Relaxed structures: Pnnm NiSb2(101) on Fm-3m HfN(100)

1 cell of NiSb2(101) on 4 of HfN(100), with [10-1] along [011]; the film is strained by +1.4% and −1.0% in the plane and +0.0% along its normal. The learned potential PET-MAD placed the film on the substrate, for up to three pairs of terminations. DFT then relaxed up to 6 Å on each side of the interface, with the rest of the substrate held and the rest of the film rigid, and the same atoms of each slab alone.

The interface (24 Hf, 24 N, 8 Ni and 16 Sb atoms), relaxed in r2SCAN+rVV10:
72
Lattice="6.3839 0 0 0 6.3839 0 0 0 38.4" pbc="T T F"
N 0.007 0 7.034
N 3.199 0 7.034
N 0.007 3.192 7.034
N 3.199 3.192 7.034
Hf 1.601 1.596 7.235
Hf 4.793 1.596 7.235
Hf 1.601 4.788 7.235
Hf 4.793 4.788 7.235
N 1.6 1.595 9.373
N 4.792 1.595 9.373
Hf 0.002 3.191 9.394
Hf 3.194 3.191 9.394
N 1.6 4.787 9.373
N 4.792 4.787 9.373
Hf 0.002 6.383 9.394
Hf 3.194 6.383 9.394
N 0 0 11.646
N 3.192 0 11.646
Hf 1.596 1.596 11.646
Hf 4.788 1.596 11.646
N 0 3.192 11.646
N 3.192 3.192 11.646
Hf 1.596 4.788 11.646
Hf 4.788 4.788 11.646
Hf 3.191 0 13.931
N 1.594 1.593 13.857
N 4.787 1.6 13.857
Hf 3.191 3.196 13.947
Hf 6.383 3.193 13.931
N 1.593 4.793 13.858
N 4.785 4.784 13.858
Hf 6.383 6.379 13.947
Hf 1.59 1.603 16.148
Hf 4.782 1.59 16.148
Hf 1.591 4.783 16.143
Hf 4.783 4.793 16.143
N 0.002 0 16.227
N 3.194 3.193 16.227
N 6.376 3.197 16.297
N 3.184 6.38 16.298
N 1.615 1.639 18.309
N 4.808 1.554 18.308
Hf 3.173 3.218 18.405
N 1.584 4.774 18.4
N 4.776 4.802 18.401
Hf 6.365 6.359 18.405
Hf 3.162 0.033 18.692
Hf 6.354 3.16 18.694
Sb 0.737 0.872 21.074
Sb 3.928 2.321 21.074
Ni 3.022 0.04 21.549
Ni 6.214 3.153 21.548
Sb 2.061 4.15 22.153
Sb 5.253 5.427 22.153
Sb 2.932 0.932 23.998
Sb 6.124 2.261 23.998
Ni 2.014 3.215 24.646
Ni 5.206 6.363 24.645
Sb 4.321 4.082 25.305
Sb 1.129 5.495 25.307
Sb 5.184 0.909 27.035
Sb 1.994 2.284 27.036
Ni 1.092 0.022 27.733
Ni 4.283 3.172 27.73
Sb 0.187 4.12 28.313
Sb 3.38 5.456 28.313
Sb 0.775 0.886 30.208
Sb 3.965 2.306 30.205
Ni 6.281 3.245 30.581
Ni 3.089 6.33 30.582
Sb 2.091 4.155 31.368
Sb 5.282 5.423 31.366

The strained slab of Pnnm NiSb2(101) alone (8 Ni and 16 Sb atoms), relaxed in r2SCAN+rVV10:
24
Lattice="6.3839 0 0 0 6.3839 0 0 0 24" pbc="T T F"
Sb 1.119 0.942 6.871
Sb 4.311 2.257 6.87
Ni 3.305 0.052 7.619
Ni 0.113 3.146 7.618
Sb 2.413 4.08 7.964
Sb 5.605 5.502 7.964
Sb 2.928 0.947 9.85
Sb 6.12 2.251 9.85
Ni 2.012 3.221 10.456
Ni 5.204 6.362 10.455
Sb 4.302 4.091 11.128
Sb 1.11 5.491 11.13
Sb 5.109 0.913 12.849
Sb 1.918 2.287 12.85
Ni 1.016 0.025 13.547
Ni 4.207 3.175 13.544
Sb 0.112 4.123 14.127
Sb 3.304 5.459 14.127
Sb 0.7 0.889 16.023
Sb 3.89 2.309 16.019
Ni 6.205 3.248 16.395
Ni 3.013 6.333 16.396
Sb 2.015 4.158 17.182
Sb 5.207 5.426 17.18
